Relaxed structures: Pmmn Cu3Sn(001) on I41/amd ThCl4(101)

2 cells of Cu3Sn(001) on 1 of ThCl4(101), with [1-10] along [1-1-1]; the film is strained by +3.8% and −0.7% in the plane and −2.0% along its normal. The learned potential PET-MAD placed the film on the substrate, for up to three pairs of terminations. DFT then relaxed up to 6 Å on each side of the interface, with the rest of the substrate held and the rest of the film rigid, and the same atoms of each slab alone.

The interface (32 Cl, 36 Cu, 12 Sn and 8 Th atoms), relaxed in r2SCAN+rVV10:
88
Lattice="7.0828 0 0 1.9781 6.8009 0 0 0 50.4" pbc="T T F"
Cl 1.329 1.014 7.332
Cl 4.927 3.7 8.141
Cl 4.715 0.202 8.58
Cl 1.523 4.472 8.585
Th 2.759 2.068 9.171
Th 6.336 4.753 10.338
Cl 7.585 2.384 10.865
Cl 4.401 6.602 10.856
Cl 4.152 3.109 11.258
Cl 8.216 6.18 11.71
Cl 6.011 4.511 13.277
Cl 1.096 0.822 13.823
Cl 4.637 1.496 14.179
Cl 2.731 4.035 14.179
Th 7.912 5.939 14.608
Th 2.393 1.796 16.013
Cl 7.574 3.7 16.442
Cl 5.668 6.239 16.442
Cl 0.149 0.112 16.798
Cl 4.295 3.223 17.344
Cl 2.054 1.542 18.896
Cl 6.2 4.654 19.442
Cl 5.858 1.065 19.798
Cl 2.659 5.327 19.798
Th 3.956 2.969 20.227
Th 7.498 5.628 21.632
Cl 3.618 0.731 22.061
Cl 1.712 3.27 22.061
Cl 5.253 3.943 22.417
Cl 0.338 0.254 22.963
Cl 7.158 5.387 24.513
Cl 2.257 1.635 25.038
Cl 5.844 2.344 25.34
Cl 3.87 4.885 25.306
Th 2.008 6.789 25.837
Th 3.63 2.681 27.151
Cl 1.652 4.521 27.624
Cl 4.894 0.3 27.654
Cl 1.343 0.931 28.068
Cl 5.445 4.133 28.445
Sn 3.308 2.332 30.506
Sn 7.905 5.78 30.708
Cu 5.629 4.082 30.9
Cu 1.056 0.638 31.073
Cu 5.716 1.497 31.549
Cu 0.963 3.221 31.548
Cu 3.168 4.871 31.56
Cu 5.496 6.643 31.554
Cu 4.431 3.172 32.903
Cu 2.311 1.583 32.962
Cu 6.744 4.909 33.014
Cu 8.951 6.566 33.105
Cu 4.627 0.644 33.729
Cu 2.052 4.062 33.729
Sn 6.886 2.35 33.812
Sn 4.329 5.76 33.81
Sn 3.344 2.356 35.357
Sn 7.852 5.739 35.419
Cu 1.072 0.649 35.523
Cu 5.595 4.045 35.519
Cu 5.755 1.506 36.186
Cu 7.995 3.189 36.187
Cu 3.203 4.906 36.186
Cu 5.443 6.589 36.187
Cu 2.215 1.506 37.672
Cu 4.455 3.188 37.672
Cu 6.746 4.907 37.672
Cu 8.985 6.589 37.672
Cu 4.61 0.646 38.34
Cu 2.058 4.046 38.34
Sn 6.875 2.348 38.49
Sn 4.323 5.748 38.49
Sn 3.335 2.345 40.035
Sn 7.866 5.746 40.035
Cu 1.069 0.647 40.212
Cu 5.6 4.047 40.212
Cu 5.805 1.542 40.804
Cu 7.948 3.15 40.806
Cu 3.253 4.942 40.804
Cu 5.396 6.551 40.806
Cu 2.216 1.503 42.347
Cu 4.456 3.186 42.344
Cu 6.747 4.903 42.347
Cu 8.987 6.586 42.344
Cu 4.614 0.645 42.778
Cu 2.062 4.045 42.778
Sn 6.875 2.345 43.216
Sn 4.323 5.746 43.216

The slab of I41/amd ThCl4(101) alone (32 Cl and 8 Th atoms), relaxed in r2SCAN+rVV10:
40
Lattice="7.0828 0 0 1.9781 6.8009 0 0 0 34.56" pbc="T T F"
Cl 1.329 1.014 6.5
Cl 4.927 3.7 7.309
Cl 4.715 0.202 7.748
Cl 1.523 4.472 7.754
Th 2.759 2.068 8.339
Th 6.336 4.753 9.506
Cl 7.585 2.384 10.033
Cl 4.401 6.602 10.024
Cl 4.152 3.109 10.426
Cl 8.216 6.18 10.878
Cl 6.011 4.511 12.445
Cl 1.096 0.822 12.991
Cl 4.637 1.496 13.347
Cl 2.731 4.035 13.347
Th 7.912 5.939 13.777
Th 2.393 1.796 15.181
Cl 7.574 3.7 15.611
Cl 5.668 6.239 15.611
Cl 0.149 0.112 15.966
Cl 4.295 3.223 16.513
Cl 2.054 1.542 18.064
Cl 6.2 4.654 18.61
Cl 5.858 1.065 18.966
Cl 2.659 5.327 18.966
Th 3.956 2.969 19.395
Th 7.498 5.628 20.8
Cl 3.618 0.731 21.23
Cl 1.712 3.27 21.23
Cl 5.253 3.943 21.585
Cl 0.338 0.254 22.132
Cl 7.185 5.406 23.699
Cl 2.209 1.656 24.16
Cl 5.848 2.378 24.544
Cl 3.912 4.947 24.539
Th 0.015 0.01 25.08
Th 3.59 2.694 26.255
Cl 4.841 0.301 26.833
Cl 1.626 4.551 26.815
Cl 1.419 1.055 27.269
Cl 5.015 3.786 28.071

The strained slab of Pmmn Cu3Sn(001) alone (36 Cu and 12 Sn atoms), relaxed in r2SCAN+rVV10:
48
Lattice="7.0828 0 0 1.9781 6.8009 0 0 0 25.6" pbc="T T F"
Sn 3.345 2.338 6.526
Sn 7.878 5.739 6.526
Cu 1.081 0.638 6.969
Cu 5.612 4.039 6.972
Cu 5.753 1.487 7.4
Cu 0.937 3.188 7.4
Cu 3.202 4.889 7.4
Cu 5.47 6.59 7.401
Cu 2.279 1.538 8.932
Cu 4.408 3.135 8.931
Cu 6.814 4.942 8.932
Cu 8.943 6.54 8.933
Cu 4.622 0.639 9.564
Cu 2.069 4.039 9.563
Sn 6.886 2.341 9.666
Sn 4.336 5.738 9.665
Sn 3.345 2.339 11.278
Sn 7.876 5.74 11.278
Cu 1.08 0.639 11.375
Cu 5.61 4.04 11.377
Cu 5.766 1.498 12.041
Cu 8.006 3.181 12.042
Cu 3.214 4.899 12.041
Cu 5.454 6.581 12.042
Cu 2.226 1.498 13.527
Cu 4.466 3.18 13.526
Cu 6.756 4.899 13.527
Cu 8.996 6.581 13.526
Cu 4.621 0.638 14.195
Cu 2.069 4.038 14.195
Sn 6.886 2.34 14.345
Sn 4.334 5.74 14.345
Sn 3.346 2.338 15.89
Sn 7.876 5.738 15.89
Cu 1.08 0.639 16.067
Cu 5.611 4.039 16.067
Cu 5.816 1.534 16.658
Cu 7.959 3.143 16.661
Cu 3.264 4.934 16.658
Cu 5.406 6.543 16.661
Cu 2.227 1.495 18.202
Cu 4.467 3.178 18.199
Cu 6.758 4.896 18.202
Cu 1.915 6.579 18.199
Cu 4.625 0.637 18.633
Cu 2.073 4.037 18.633
Sn 6.886 2.338 19.07
Sn 4.333 5.738 19.07
